Relaxed structures from a DFT study of these cases:
- tricarbonyl(trimethylenemethane)ruthenium adsorbed on a full inhibitor layer of trimethoxy(propyl)silane (bound by Si(nPr)(OMe)3 + H* → SiC5H13O2* + CH4O; 2.0 per nm²) on amorphous WO3 with 4.1 OH per nm² (a model of tungsten's native oxide)
- the reaction O-H* + Ru(tmm)(CO)3 → O-Ru(CO)3(tmm·H)* (Ru(tmm)(CO)3 = tricarbonyl(trimethylenemethane)ruthenium) at a full inhibitor layer of trimethoxy(propyl)silane (bound by Si(nPr)(OMe)3 + H* → SiC5H13O2* + CH4O; 2.0 per nm²) on amorphous WO3 with 4.1 OH per nm² (a model of tungsten's native oxide)
- the reaction [C5H13O2Si]* + Ru(tmm)(CO)3 → [C5H13O2Si]Ru(tmm)(CO)2* + CO (Ru(tmm)(CO)3 = tricarbonyl(trimethylenemethane)ruthenium) at a full inhibitor layer of trimethoxy(propyl)silane (bound by Si(nPr)(OMe)3 + H* → SiC5H13O2* + CH4O; 2.0 per nm²) on amorphous WO3 with 4.1 OH per nm² (a model of tungsten's native oxide)
- the reaction Ru(tmm)(CO)3 → Ru(tmm)(CO)2* + CO (Ru(tmm)(CO)3 = tricarbonyl(trimethylenemethane)ruthenium) at a full inhibitor layer of trimethoxy(propyl)silane (bound by Si(nPr)(OMe)3 + H* → SiC5H13O2* + CH4O; 2.0 per nm²) on amorphous WO3 with 4.1 OH per nm² (a model of tungsten's native oxide)
- tricarbonyl(trimethylenemethane)ruthenium adsorbed on a full inhibitor layer of trimethoxy(propyl)silane (bound by Si(nPr)(OMe)3 + H* → SiC5H13O2* + CH4O; 2.0 per nm²), less one molecule per cell, on amorphous WO3 with 4.1 OH per nm² (a model of tungsten's native oxide)
- the reaction O-H* + Ru(tmm)(CO)3 → O-Ru(CO)3(tmm·H)* (Ru(tmm)(CO)3 = tricarbonyl(trimethylenemethane)ruthenium) at a full inhibitor layer of trimethoxy(propyl)silane (bound by Si(nPr)(OMe)3 + H* → SiC5H13O2* + CH4O; 2.0 per nm²), less one molecule per cell, on amorphous WO3 with 4.1 OH per nm² (a model of tungsten's native oxide)
- the reaction [C5H13O2Si]* + Ru(tmm)(CO)3 → [C5H13O2Si]Ru(tmm)(CO)2* + CO (Ru(tmm)(CO)3 = tricarbonyl(trimethylenemethane)ruthenium) at a full inhibitor layer of trimethoxy(propyl)silane (bound by Si(nPr)(OMe)3 + H* → SiC5H13O2* + CH4O; 2.0 per nm²), less one molecule per cell, on amorphous WO3 with 4.1 OH per nm² (a model of tungsten's native oxide)
- the reaction Ru(tmm)(CO)3 → Ru(tmm)(CO)2* + CO (Ru(tmm)(CO)3 = tricarbonyl(trimethylenemethane)ruthenium) at a full inhibitor layer of trimethoxy(propyl)silane (bound by Si(nPr)(OMe)3 + H* → SiC5H13O2* + CH4O; 2.0 per nm²), less one molecule per cell, on amorphous WO3 with 4.1 OH per nm² (a model of tungsten's native oxide)

They can include metastable forms and reference structures, such as a clean host or a free molecule. Learned potentials proposed many of the starting structures, and made any amorphous part.

A slab (C22H48O84RuSi3W24), relaxed in r2SCAN+rVV10 with the first 41 atoms held:
182
Lattice="13 0 0 -6.5 11.2583 0 0 0 35" pbc="T T F"
O 9.265 6.312 6
O 4.03 7.802 6.834
O 5.083 1.396 6.901
O 6.802 7.093 6.996
W 8.525 6.497 7.505
O 9.619 2.319 7.848
W 5.19 7.299 7.954
O -4.59 11.031 8.09
O 8.461 4.839 8.161
O -3.351 7.589 8.39
W 5.209 1.922 8.495
O -0.436 8.037 8.541
O 4.078 3.421 8.591
O 6.772 2.964 8.651
O 0 2.267 8.779
O 4.562 5.848 8.786
O 1.914 5.646 9.039
W 8.707 3.062 9.056
O 5.324 8.605 9.173
O 6.236 0.538 9.312
O -2.498 9.727 9.434
O 3.776 1.086 9.534
O 7.17 6.813 9.628
W -1.751 8.041 9.59
W 3.143 4.679 9.686
W -3.952 10.958 9.659
O -5.116 9.355 10.006
O -2.032 6.262 10.066
O 8.383 1.628 10.191
O 9.856 3.882 10.182
O 2.038 3.284 10.321
W 0.402 2.379 10.408
O 1.269 0.734 10.642
W 6.707 8.163 10.662
O -0.513 4.042 10.75
W 7.045 0.512 11.014
O 11.819 1.503 11.228
O 2.555 7.682 11.188
O 1.342 10.29 11.179
O 3.686 5.254 11.291
O -0.996 8.367 11.286
O 5.67 9.83 11.299
W -1.931 4.947 11.441
O 5.261 7.306 11.622
O 5.381 0.178 11.756
O -3.483 10.35 11.767
O 9.237 5.735 11.989
O 7.74 7.902 12.207
W 5.1 11.233 12.196
O -1.005 6.107 12.435
W 3.58 7.039 12.379
O 7.294 1.636 12.543
O 3.212 1.62 12.619
O 3.435 11.001 12.699
O 0.584 2.67 12.775
O 10.601 3.745 12.784
W 3.882 0.095 12.943
W -0.686 8.194 13.172
W 8.784 6.806 13.345
O -2.709 7.736 13.311
O 1.032 8.792 13.278
O 2.234 6.126 13.52
O 3.625 8.486 13.541
O 6.089 11.228 13.643
O -1.343 9.714 13.726
O 4.553 5.809 13.944
O 7.204 5.937 13.983
O 5.295 0.99 14.221
O 6.17 3.525 14.288
O 2.591 3.553 14.284
W 6.836 1.86 14.37
W 0.752 3.165 14.445
W 2.415 9.804 14.368
O 7.907 0.017 14.466
O 8.706 2.852 14.54
O 9.686 5.459 14.547
O -3.713 10.821 14.512
O -0.744 4.202 14.632
W 10.24 3.715 14.696
O 11.061 1.877 14.776
H -0.749 6.272 14.835
O -0.521 7.215 14.758
W 3.052 5.271 14.995
O -4.664 8.099 14.96
W 6.144 5.266 15.344
O 3.964 10.562 15.267
O 0.536 1.719 15.468
W 11.827 0.475 15.67
W -4.586 9.732 15.674
O 1.918 8.937 15.768
O 1.34 4.568 15.919
O 4.45 4.545 16.012
O 6.77 10.438 16.039
H 2.409 7.539 16.083
O 6.962 1.755 16.215
O 2.831 6.638 16.211
O 5.795 6.895 16.184
H -1.103 10.825 16.288
H 0.635 5.068 16.399
O 10.47 3.854 16.547
O 7.27 4.638 16.461
H -0.227 9.314 16.546
H 4.38 2.134 16.741
C -0.632 10.191 17.046
O -3.625 9.712 17.083
O -0.752 5.651 17.231
O 11.495 0.871 17.293
O 4.534 8.89 17.42
H 0.52 7.248 17.454
Si 5.562 7.652 17.621
H -3.54 6.594 17.679
O 0.432 10.865 17.722
Si 6.942 1.233 17.785
C 4.303 1.85 17.794
Si -2.017 4.752 17.833
H -1.389 9.886 17.764
H 3.843 0.86 17.862
O 7.065 8.263 17.916
H 2.997 10.162 17.854
C -0.329 6.808 17.975
H -1.132 7.543 18.02
H 9.302 1.578 18.115
H 3.667 2.582 18.297
H 8.676 5.202 18.34
C 3.522 9.328 18.316
O 5.577 1.859 18.432
H -0.086 2.366 18.4
C 9.588 5.801 18.43
H 2.794 8.534 18.51
H 6.199 4.77 18.619
H 4.039 6.045 18.586
C 8.419 1.761 18.74
H 0.631 3.936 18.85
H 6.683 10.129 18.752
H 8.385 2.846 18.895
O -1.444 3.812 19.021
H -0.03 6.53 18.99
C 4.962 6.512 18.953
C 7.17 9.181 19.007
C -0.155 3.211 19.087
H -4.775 9.359 19.2
H 3.954 9.661 19.265
C 5.943 5.443 19.441
H 2.456 0.613 19.57
H 6.877 5.924 19.748
C -3.331 6.414 19.837
H 4.653 7.138 19.802
H -4.121 7.167 19.921
H 6.709 8.771 19.913
H 1.935 11.211 19.927
H 10.739 0.945 20.036
H -2.39 6.954 19.97
C 8.58 1.027 20.081
H -0.007 2.852 20.106
O -1.25 9.352 20.209
H 4.446 4.144 20.312
H 0.958 0.301 20.588
C 2.008 0.564 20.555
H 4.474 1.621 20.642
C 5.384 4.627 20.597
C 9.945 1.272 20.713
H 7.787 1.341 20.768
H 8.583 4.827 20.844
H 10.104 2.336 20.902
H 6.078 3.839 20.899
C -2.02 9.849 20.896
H -2.664 4.683 20.964
C 9.51 5.395 20.96
H 5.185 5.258 21.467
C 2.538 1.374 21.608
C 3.956 1.552 21.591
H 10.049 0.734 21.658
H 9.475 5.889 21.933
Ru -3.243 10.734 22.07
C -4.436 9.265 22.342
H 4.424 2.056 22.428
O 7.824 8.402 22.481
C 1.969 1.118 22.895
H 0.918 0.863 22.959
C -2.195 10.489 23.649
H 2.393 1.61 23.761
O -1.576 10.381 24.605

A slab (C22H48O84RuSi3W24), relaxed in r2SCAN+rVV10 with the first 41 atoms held:
182
Lattice="13 0 0 -6.5 11.2583 0 0 0 35" pbc="T T F"
O 9.265 6.312 6
O 4.03 7.802 6.834
O 5.083 1.396 6.901
O 6.802 7.093 6.996
W 8.525 6.497 7.505
O 9.619 2.319 7.848
W 5.19 7.299 7.954
O -4.59 11.031 8.09
O 8.461 4.839 8.161
O -3.351 7.589 8.39
W 5.209 1.922 8.495
O -0.436 8.037 8.541
O 4.078 3.421 8.591
O 6.772 2.964 8.651
O 0 2.267 8.779
O 4.562 5.848 8.786
O 1.914 5.646 9.039
W 8.707 3.062 9.056
O 5.324 8.605 9.173
O 6.236 0.538 9.312
O -2.498 9.727 9.434
O 3.776 1.086 9.534
O 7.17 6.813 9.628
W -1.751 8.041 9.59
W 3.143 4.679 9.686
W -3.952 10.958 9.659
O -5.116 9.355 10.006
O -2.032 6.262 10.066
O 8.383 1.628 10.191
O 9.856 3.882 10.182
O 2.038 3.284 10.321
W 0.402 2.379 10.408
O 1.269 0.734 10.642
W 6.707 8.163 10.662
O -0.513 4.042 10.75
W 7.045 0.512 11.014
O 11.819 1.503 11.228
O 2.555 7.682 11.188
O 1.342 10.29 11.179
O 3.686 5.254 11.291
O -0.996 8.367 11.286
O 5.668 9.828 11.296
W -1.93 4.948 11.44
O 5.26 7.305 11.618
O 5.381 0.177 11.756
O -3.481 10.343 11.76
O 9.238 5.731 11.993
O 7.733 7.893 12.214
W 5.097 11.232 12.193
O -1.005 6.107 12.436
W 3.58 7.039 12.376
O 7.292 1.631 12.549
O 3.208 1.605 12.629
O 3.436 10.997 12.707
O 0.59 2.671 12.752
O 10.601 3.738 12.777
W 3.881 0.08 12.943
W -0.681 8.192 13.174
O -2.71 7.736 13.311
O 1.036 8.788 13.286
W 8.785 6.803 13.352
O 2.238 6.117 13.504
O 3.624 8.483 13.545
O 6.091 11.229 13.635
O -1.34 9.714 13.725
O 4.568 5.824 13.953
O 7.223 5.919 14.016
O 5.293 0.982 14.229
O 6.183 3.518 14.309
O 2.603 3.555 14.259
W 6.835 1.847 14.378
W 0.762 3.168 14.422
W 2.425 9.8 14.381
O 7.916 0.013 14.472
O 8.706 2.851 14.54
O 9.703 5.456 14.546
O -3.724 10.786 14.497
O -0.739 4.19 14.622
W 10.243 3.709 14.684
O 11.058 1.869 14.768
O -0.52 7.222 14.763
H -0.784 6.293 14.867
W 3.063 5.269 14.979
O -4.653 8.079 14.976
O 3.978 10.546 15.279
O 0.543 1.724 15.445
W 6.153 5.251 15.374
W 11.839 0.476 15.661
W -4.573 9.713 15.689
O 1.919 8.94 15.785
O 1.351 4.558 15.901
O 4.455 4.524 16
O 6.79 10.464 16.022
H 2.437 7.543 16.095
O 6.97 1.739 16.222
O 2.832 6.627 16.192
O 5.817 6.893 16.21
H 0.642 5.06 16.371
O 10.469 3.843 16.541
O 7.251 4.634 16.524
H -1.164 10.827 16.503
H -0.222 9.344 16.677
H 4.331 1.99 16.883
O -3.557 9.724 17.06
O -0.757 5.651 17.177
C -0.612 10.206 17.215
O 11.525 0.877 17.287
H 0.505 7.255 17.39
O 4.474 8.763 17.468
Si 5.654 7.666 17.645
Si 6.997 1.284 17.812
Si -1.967 4.704 17.821
O 7.103 8.447 17.839
O 0.476 10.91 17.814
H 0.176 2.725 17.876
C 4.344 1.859 17.97
C -0.255 6.736 17.972
H 2.743 9.728 17.971
H -1.306 9.872 17.988
H 9.381 1.588 18.104
H -3.342 6.681 18.069
H 3.89 0.895 18.22
H 3.971 5.093 18.218
H -1.055 7.439 18.211
H 3.754 2.66 18.418
O 5.668 1.942 18.49
H 8.744 5.256 18.458
C 3.643 9.35 18.459
C -3.281 5.729 18.614
H 6.546 10.318 18.577
C 8.502 1.826 18.714
H 8.486 2.917 18.81
C -0.018 3.151 18.863
O -1.311 3.738 18.946
H 0.185 6.361 18.9
C 7.125 9.441 18.879
H 6.215 5.78 19.045
H 3.214 6.424 19.045
H -4.84 9.729 19.041
H 4.154 10.182 18.95
H 0.753 3.895 19.088
C 4.055 5.725 19.104
C 5.382 6.494 19.057
H 3.358 8.616 19.219
H 0.034 2.349 19.6
H 1.082 8.883 19.69
H 6.716 9.041 19.811
H 8.541 0.08 19.988
H 5.501 7.066 19.988
C 8.635 1.166 20.095
C -3.031 5.982 20.109
H 10.797 1.155 20.163
H -3.749 8.017 20.183
H -1.987 6.266 20.28
H 4.743 4.125 20.39
H 2.989 4.33 20.394
C 3.941 4.867 20.358
H -0.247 9.903 20.428
H 8.01 6.812 20.524
C 0.41 9.046 20.524
H 7.801 1.478 20.731
H 9.832 5.044 20.654
H 1.697 6.714 20.739
C -3.938 7.062 20.679
C 9.957 1.491 20.778
H 10.076 2.567 20.919
H 4.012 5.478 21.263
C -0.002 7.937 21.324
C 0.996 6.932 21.536
H -3.774 7.198 21.75
O 4.319 9.188 21.74
H 10.031 1.008 21.756
C 3.216 9.095 22.039
H 0.782 6.115 22.215
H -1.463 9.105 22.421
C -0.772 8.274 22.481
Ru 1.386 8.89 22.548
C 1.099 10.706 23.085
H -1.023 7.492 23.187
O 7.393 0.529 23.394
C 1.751 8.194 24.29
O 1.936 7.747 25.326

A slab (C22H48O84RuSi3W24), relaxed in r2SCAN+rVV10 with the first 41 atoms held:
182
Lattice="13 0 0 -6.5 11.2583 0 0 0 35" pbc="T T F"
O 9.265 6.312 6
O 4.03 7.802 6.834
O 5.083 1.396 6.901
O 6.802 7.093 6.996
W 8.525 6.497 7.505
O 9.619 2.319 7.848
W 5.19 7.299 7.954
O -4.59 11.031 8.09
O 8.461 4.839 8.161
O -3.351 7.589 8.39
W 5.209 1.922 8.495
O -0.436 8.037 8.541
O 4.078 3.421 8.591
O 6.772 2.964 8.651
O 0 2.267 8.779
O 4.562 5.848 8.786
O 1.914 5.646 9.039
W 8.707 3.062 9.056
O 5.324 8.605 9.173
O 6.236 0.538 9.312
O -2.498 9.727 9.434
O 3.776 1.086 9.534
O 7.17 6.813 9.628
W -1.751 8.041 9.59
W 3.143 4.679 9.686
W -3.952 10.958 9.659
O -5.116 9.355 10.006
O -2.032 6.262 10.066
O 8.383 1.628 10.191
O 9.856 3.882 10.182
O 2.038 3.284 10.321
W 0.402 2.379 10.408
O 1.269 0.734 10.642
W 6.707 8.163 10.662
O -0.513 4.042 10.75
W 7.045 0.512 11.014
O 11.819 1.503 11.228
O 2.555 7.682 11.188
O 1.342 10.29 11.179
O 3.686 5.254 11.291
O -0.996 8.367 11.286
O 5.67 9.827 11.3
W -1.929 4.95 11.439
O 5.262 7.304 11.616
O 5.382 0.177 11.765
O -3.474 10.335 11.754
O 9.245 5.735 11.989
O 7.734 7.9 12.216
W 5.101 11.233 12.194
O -0.998 6.109 12.43
W 3.583 7.042 12.376
O 7.3 1.631 12.549
O 3.196 1.576 12.678
O 3.439 11.001 12.709
O 0.574 2.67 12.753
O 10.605 3.746 12.784
W 3.881 0.05 12.959
W -0.669 8.184 13.174
W 8.79 6.808 13.347
O -2.706 7.74 13.3
O 1.043 8.79 13.295
O 2.225 6.143 13.509
O 3.636 8.49 13.54
O 6.095 11.242 13.633
O -1.33 9.702 13.738
O 4.551 5.817 13.933
O 7.218 5.9 13.974
O 5.305 0.964 14.237
O 2.582 3.582 14.228
O 6.167 3.504 14.295
W 6.841 1.839 14.374
W 0.754 3.178 14.418
W 2.445 9.809 14.383
O 7.928 0.017 14.471
O 8.708 2.864 14.546
O 9.699 5.464 14.548
O -3.738 10.721 14.494
O -0.727 4.229 14.621
W 10.245 3.72 14.691
O 11.074 1.892 14.766
H -0.712 6.237 14.794
O -0.52 7.192 14.753
W 3.037 5.285 14.98
O -4.643 8.046 14.991
W 6.135 5.25 15.323
O 4 10.561 15.277
O 0.552 1.738 15.45
W 11.854 0.497 15.665
W -4.576 9.677 15.722
O 1.956 8.953 15.792
O 1.366 4.536 15.93
O 4.437 4.546 15.986
O 6.806 10.496 16.021
O 5.818 6.916 16.135
H 2.422 7.562 16.103
O 6.988 1.735 16.219
O 2.811 6.64 16.193
H -0.887 10.608 16.264
H 0.664 5.01 16.441
O 10.489 3.865 16.545
O 7.21 4.634 16.498
H 4.466 2.193 16.643
H -0.116 9.138 16.863
O -3.509 9.74 17.055
C -0.497 10.112 17.16
O 11.519 0.899 17.287
O -0.661 5.538 17.345
O 4.533 8.73 17.525
H 3.832 0.817 17.574
C 4.3 1.803 17.648
H -3.265 6.804 17.592
Si 5.74 7.657 17.588
O 7.199 8.466 17.689
Si 6.957 1.221 17.789
Si -2.048 4.762 17.845
H 0.795 6.924 17.77
O 0.573 10.855 17.753
H -1.31 9.988 17.873
H 8.664 5.507 18.02
H 3.631 2.487 18.174
H 3.936 5.311 18.184
C -0.144 6.574 18.199
H 0.124 3.051 18.34
C -3.378 5.963 18.29
H -0.845 7.408 18.252
H 2.738 9.388 18.268
O 5.519 1.726 18.385
H 9.269 1.488 18.469
H 8.397 3.005 18.462
H 6.843 10.334 18.541
C 3.783 9.327 18.575
C 8.326 1.957 18.775
H 6.377 5.669 18.767
C 7.277 9.367 18.811
H 4.15 10.342 18.752
C 5.611 6.43 18.972
O -1.669 3.823 19.113
C 4.249 5.74 19.138
H -4.677 9.493 19.075
H 0.043 6.19 19.206
C -0.481 3.05 19.252
H 3.486 6.48 19.4
H -0.758 2.02 19.475
H 3.858 8.752 19.504
H 2.819 0.626 19.557
C -3.435 6.478 19.738
H 6.74 8.961 19.673
H -4.071 7.369 19.758
H 5.009 3.864 19.904
H 5.911 6.891 19.921
H 0.114 3.455 20.074
H -2.446 6.808 20.068
C 4.295 4.641 20.192
C 8.154 1.874 20.299
H 3.32 4.164 20.318
O -1.154 9.115 20.287
H 8.025 5.112 20.421
H 0.712 11.172 20.409
H 1.252 0.445 20.504
C 2.323 0.611 20.519
H 7.256 2.429 20.592
H 2.461 11.137 20.562
H 4.85 1.442 20.702
C 9.021 5.451 20.721
C 8.066 0.448 20.829
H 8.996 2.386 20.774
H 9.669 4.577 20.769
C -1.912 9.674 20.939
H 4.602 5.036 21.165
C 2.879 1.358 21.604
C 4.307 1.406 21.639
H 8.938 5.874 21.725
H 7.972 0.436 21.917
Ru -3.1 10.656 22.068
O 7.719 8.528 22.323
C -4.446 9.31 22.251
H 4.79 1.857 22.498
H 1.166 0.989 22.886
C 2.238 1.145 22.865
C -2.147 10.292 23.685
H 2.672 1.588 23.753
O -1.584 10.11 24.665

A slab (C22H48O84RuSi3W24), relaxed in r2SCAN+rVV10 with the first 41 atoms held:
182
Lattice="13 0 0 -6.5 11.2583 0 0 0 35" pbc="T T F"
O 9.265 6.312 6
O 4.03 7.802 6.834
O 5.083 1.396 6.901
O 6.802 7.093 6.995
W 8.525 6.497 7.505
O 9.619 2.319 7.848
W 5.19 7.299 7.954
O -4.59 11.031 8.09
O 8.461 4.839 8.161
O -3.351 7.589 8.39
W 5.209 1.922 8.495
O -0.436 8.037 8.541
O 4.078 3.421 8.591
O 6.772 2.964 8.651
O 0 2.267 8.779
O 4.562 5.848 8.786
O 1.914 5.646 9.039
W 8.707 3.062 9.056
O 5.324 8.605 9.173
O 6.236 0.538 9.312
O -2.498 9.727 9.434
O 3.776 1.086 9.534
O 7.17 6.813 9.628
W -1.751 8.041 9.59
W 3.143 4.679 9.686
W -3.952 10.958 9.659
O -5.116 9.355 10.006
O -2.032 6.262 10.066
O 8.383 1.628 10.191
O 9.856 3.882 10.182
O 2.038 3.284 10.321
W 0.402 2.379 10.408
O 1.269 0.734 10.642
W 6.707 8.163 10.662
O -0.513 4.042 10.75
W 7.045 0.512 11.014
O 11.819 1.503 11.228
O 2.555 7.682 11.188
O 1.342 10.29 11.179
O 3.686 5.254 11.291
O -0.996 8.367 11.286
O 5.664 9.825 11.28
W -1.93 4.944 11.444
O 5.271 7.303 11.618
O 5.383 0.186 11.775
O -3.471 10.337 11.78
O 9.244 5.736 12.001
O 7.744 7.918 12.221
W 5.096 11.228 12.178
O -0.99 6.107 12.419
W 3.579 7.037 12.378
O 7.317 1.623 12.558
O 3.193 1.568 12.708
O 3.434 11 12.691
O 0.576 2.694 12.765
O 10.614 3.757 12.801
W 3.89 0.047 12.984
W -0.654 8.184 13.159
W 8.797 6.829 13.342
O -2.688 7.741 13.292
O 1.054 8.794 13.276
O 2.245 6.13 13.5
O 3.643 8.486 13.54
O 6.102 11.23 13.611
O -1.315 9.697 13.743
O 4.573 5.785 13.912
O 7.239 5.935 13.999
O 5.323 0.974 14.248
O 6.205 3.512 14.306
O 2.595 3.562 14.254
W 6.862 1.834 14.387
W 0.767 3.175 14.436
W 2.453 9.805 14.382
O 7.932 0.015 14.482
O 8.732 2.876 14.565
O 9.716 5.483 14.568
O -3.689 10.73 14.566
W 10.257 3.747 14.718
O -0.732 4.217 14.651
H -0.68 6.204 14.727
O -0.481 7.159 14.712
O 11.081 1.894 14.756
W 3.078 5.265 14.98
O -4.574 8.075 15.011
W 6.148 5.24 15.326
O 3.992 10.562 15.254
O 0.574 1.708 15.427
W 11.866 0.495 15.624
O 1.942 8.933 15.776
W -4.566 9.692 15.773
O 1.364 4.604 15.887
O 4.456 4.523 15.996
O 6.789 10.42 15.974
O 5.725 6.894 16.104
H 2.405 7.535 16.084
H -0.266 9.623 16.104
O 7.027 1.762 16.234
O 2.864 6.647 16.17
H 0.709 5.165 16.365
O 7.235 4.698 16.529
H -1.239 11.044 16.529
O 10.499 3.856 16.588
C -0.595 10.254 16.926
H -1.702 7.549 16.988
O 11.548 0.872 17.246
O 3.348 2.04 17.235
O -0.692 5.749 17.231
H 8.695 6.732 17.195
O -3.579 9.772 17.197
H 0.033 7.657 17.315
Si 5.738 7.67 17.543
O 4.749 8.936 17.459
C -0.882 7.125 17.569
O 7.31 8.233 17.623
H -1.185 9.668 17.626
O 0.547 10.776 17.602
Si 7.182 1.125 17.755
Si -1.557 4.459 17.793
C 3.203 1.169 17.977
H 9.616 1.279 17.993
C 8.325 7.307 18.048
O -0.42 3.347 18.12
H 2.865 9.475 18.085
H 5.424 3.609 18.168
H 3.76 5.258 18.422
H 1.586 3.121 18.461
H -3.87 7.887 18.495
C 3.89 9.477 18.461
C 8.749 1.586 18.581
O 5.918 1.652 18.629
H 8.784 2.681 18.598
H -1.084 7.246 18.636
H 4.195 10.503 18.662
H 6.55 10.49 18.723
H 0.98 4.744 18.815
H 7.927 6.616 18.79
H 3.189 6.85 18.826
C 0.747 3.676 18.872
C 5.669 2.982 19.028
H 6.033 5.742 19.043
H -3.031 5.946 18.988
C 5.35 6.595 19.007
H 0.261 1.023 19.061
C 3.904 6.08 19.127
Ru -3.678 10.961 19.099
C 0.598 0.011 19.24
C -2.562 4.995 19.249
H 9.613 4.298 19.418
H 3.941 8.908 19.393
H 6.533 3.409 19.553
H 4.816 2.969 19.71
C -1.957 10.58 19.771
H 0.602 3.4 19.919
H 5.594 7.202 19.892
C 8.837 1.018 20.005
H 2.269 11.185 19.963
H 11.001 1.163 20.131
H 7.703 8.815 20.126
H -0.891 5.816 20.378
O -0.987 10.367 20.355
C 3.589 5.624 20.547
C -5.232 10.95 20.455
H 7.967 1.337 20.589
C -1.77 5.185 20.551
H 2.593 5.181 20.617
C -4.733 9.62 20.58
C 10.119 1.429 20.72
H 1.934 1.744 20.755
C 2.199 0.703 20.895
H 10.144 2.51 20.876
H -1.384 4.22 20.888
H 4.311 4.883 20.895
H 3.625 6.467 21.242
H -2.998 6.791 21.33
H -4.147 9.365 21.456
C -2.63 5.809 21.642
H 10.205 0.952 21.698
H 2.813 0.497 21.764
H 9.5 5.181 21.854
H -2.073 5.939 22.571
O -1.311 9.506 26.345
C -1.97 9.692 27.239

A slab (C21H48O83RuSi3W24), relaxed in r2SCAN+rVV10 with the first 41 atoms held:
180
Lattice="13 0 0 -6.5 11.2583 0 0 0 35" pbc="T T F"
O 9.265 6.312 6
O 4.03 7.802 6.834
O 5.083 1.396 6.901
O 6.802 7.093 6.996
W 8.525 6.497 7.505
O 9.619 2.319 7.848
W 5.19 7.299 7.954
O -4.59 11.031 8.09
O 8.461 4.839 8.161
O -3.351 7.589 8.39
W 5.209 1.922 8.495
O -0.436 8.037 8.541
O 4.078 3.421 8.591
O 6.772 2.964 8.651
O 0 2.267 8.779
O 4.562 5.848 8.786
O 1.914 5.646 9.039
W 8.707 3.062 9.056
O 5.324 8.605 9.173
O 6.236 0.538 9.312
O -2.498 9.727 9.434
O 3.776 1.086 9.534
O 7.17 6.813 9.628
W -1.751 8.041 9.59
W 3.143 4.679 9.686
W -3.952 10.958 9.659
O -5.116 9.355 10.006
O -2.032 6.262 10.066
O 8.383 1.628 10.191
O 9.856 3.882 10.182
O 2.038 3.284 10.321
W 0.402 2.379 10.408
O 1.269 0.734 10.642
W 6.707 8.163 10.662
O -0.513 4.042 10.75
W 7.045 0.512 11.014
O 11.819 1.503 11.228
O 2.555 7.682 11.188
O 1.342 10.29 11.179
O 3.686 5.254 11.291
O -0.996 8.367 11.286
O 5.665 9.825 11.28
W -1.929 4.945 11.444
O 5.27 7.303 11.618
O 5.383 0.187 11.776
O -3.472 10.337 11.78
O 9.244 5.735 12.001
O 7.744 7.916 12.221
W 5.097 11.228 12.178
O -0.989 6.107 12.419
W 3.579 7.036 12.377
O 7.319 1.623 12.557
O 3.194 1.568 12.71
O 3.435 11 12.691
O 0.576 2.691 12.763
O 10.616 3.758 12.801
W 3.889 0.046 12.985
W -0.653 8.185 13.16
W 8.799 6.83 13.342
O -2.688 7.743 13.288
O 1.054 8.793 13.277
O 2.246 6.132 13.502
O 3.644 8.486 13.54
O 6.103 11.23 13.611
O -1.315 9.698 13.743
O 4.573 5.783 13.913
O 7.242 5.934 14.002
O 2.596 3.564 14.248
O 5.325 0.973 14.251
O 6.207 3.511 14.305
W 6.863 1.833 14.386
W 0.769 3.174 14.433
W 2.456 9.805 14.382
O 7.933 0.014 14.48
O 8.734 2.88 14.564
O -0.727 4.218 14.649
O 9.72 5.485 14.569
O -3.69 10.73 14.568
W 10.26 3.749 14.718
H -0.683 6.209 14.736
O -0.486 7.164 14.715
O 11.083 1.894 14.754
W 3.077 5.264 14.982
O -4.57 8.078 15.007
W 6.148 5.238 15.325
O 3.994 10.562 15.253
O 0.575 1.708 15.426
W 11.867 0.497 15.624
O 1.946 8.932 15.776
W -4.564 9.691 15.777
O 1.369 4.596 15.891
O 4.455 4.521 15.996
O 6.791 10.423 15.976
O 5.726 6.893 16.102
H 2.41 7.535 16.084
H -0.259 9.614 16.12
O 7.036 1.764 16.232
O 2.863 6.645 16.174
H 0.713 5.156 16.371
O 7.231 4.696 16.532
H -1.232 11.037 16.542
O 10.504 3.857 16.588
C -0.584 10.251 16.94
H -1.672 7.561 17.054
O 11.544 0.876 17.244
O 3.319 2.044 17.233
O -0.68 5.744 17.22
H 8.707 6.73 17.177
O -3.569 9.775 17.197
H 0.079 7.639 17.289
Si 5.75 7.671 17.538
O 4.762 8.939 17.461
C -0.829 7.118 17.585
O 7.324 8.233 17.605
H -1.168 9.669 17.649
O 0.563 10.78 17.603
Si 7.183 1.131 17.755
Si -1.555 4.464 17.793
C 3.181 1.174 17.976
H 9.614 1.336 18.013
C 8.339 7.306 18.03
O -0.428 3.346 18.142
H 2.868 9.412 18.114
H 5.403 3.608 18.18
H 3.762 5.284 18.426
H 1.583 3.139 18.463
H -3.855 7.887 18.475
C 3.901 9.475 18.463
O 5.901 1.645 18.61
C 8.735 1.607 18.6
H 8.741 2.702 18.644
H 4.161 10.521 18.617
H -0.971 7.227 18.663
H 6.54 10.478 18.722
H 0.964 4.752 18.839
H 7.941 6.617 18.773
C 0.741 3.68 18.886
H 3.213 6.876 18.864
C 5.638 2.965 19.031
H 6.051 5.74 19.033
H -2.99 5.988 18.993
C 5.373 6.599 19.006
H 0.245 1.01 19.065
C 3.926 6.095 19.141
Ru -3.689 10.963 19.1
C 0.586 -0.001 19.241
C -2.563 5.015 19.242
H 9.583 4.346 19.38
H 4.002 8.946 19.414
H 6.49 3.386 19.58
H 4.774 2.933 19.699
C -1.964 10.601 19.773
H 0.608 3.393 19.932
H 5.632 7.202 19.89
H 2.285 11.177 19.946
C 8.824 1.01 20.012
H 7.707 8.804 20.117
H 10.98 1.212 20.155
H -0.914 5.785 20.432
O -0.993 10.405 20.362
C -5.243 10.937 20.455
H 7.941 1.294 20.594
C -1.795 5.147 20.564
H 2.628 5.191 20.64
C 3.629 5.619 20.559
C -4.735 9.611 20.576
C 10.088 1.439 20.745
H 1.909 1.734 20.764
C 2.18 0.695 20.9
H 10.08 2.517 20.926
H -1.414 4.168 20.866
H 4.346 4.86 20.88
H 3.694 6.449 21.267
H -3.038 6.718 21.388
H -4.149 9.355 21.451
H 10.183 0.942 21.713
C -2.676 5.724 21.664
H 2.796 0.489 21.769
H 9.451 5.088 21.831
H -2.137 5.813 22.609
